Relaxed crystal structures

FeBrF2 (P4/nmm), relaxed in r2SCAN+U:
{"group": "P4/nmm", "origin": 2, "cell": {"a": 5.287, "c": 5.784}, "sites": [["Fe", "2c", 0.25, 0.25, 0.0839], ["Br", "2c", 0.25, 0.25, 0.4819], ["F", "4d", 0, 0, 0]]}

Fe2BrF5 (Amm2), relaxed in r2SCAN+U:
{"group": "Amm2", "cell": {"a": 3.859, "b": 11.555, "c": 5.921}, "sites": [["Fe", "4d", 0, 0.1441, 0], ["Br", "2a", 0, 0, 0.3228], ["F", "2a", 0, 0, 0.8284], ["F", "4d", 0, 0.2688, 0.2157], ["F", "4e", 0.5, 0.151, 0.9901]]}

FeF3 (Cmmm), relaxed in r2SCAN+U:
{"group": "Cmmm", "cell": {"a": 5.708, "b": 11.261, "c": 3.855}, "sites": [["Fe", "4i", 0, 0.1359, 0], ["F", "4e", 0.25, 0.25, 0], ["F", "4g", 0.2135, 0, 0], ["F", "4j", 0, 0.1394, 0.5]]}

FeBrF2 (Immm), relaxed in r2SCAN+U:
{"group": "Immm", "cell": {"a": 3.878, "b": 6.528, "c": 11.984}, "sites": [["Fe", "4g", 0, 0.2643, 0], ["Br", "4i", 0, 0, 0.153], ["F", "4j", 0.5, 0, 0.3977], ["F", "4h", 0, 0.2306, 0.5]]}

FeTiBr2F5 (Cmmm), relaxed in r2SCAN+U:
{"group": "Cmmm", "cell": {"a": 7.765, "b": 12.512, "c": 3.823}, "sites": [["Fe", "2a", 0, 0, 0], ["Ti", "2b", 0.5, 0, 0], ["F", "2c", 0.5, 0, 0.5], ["F", "4g", 0.2533, 0, 0], ["F", "4i", 0, 0.3569, 0], ["Br", "4j", 0, 0.1381, 0.5]]}

TlFeF4 (P4/mmm), relaxed in r2SCAN+U:
{"group": "P4/mmm", "cell": {"a": 3.871, "c": 6.428}, "sites": [["Tl", "1a", 0, 0, 0], ["Fe", "1d", 0.5, 0.5, 0.5], ["F", "2e", 0, 0.5, 0.5], ["F", "2h", 0.5, 0.5, 0.2047]]}
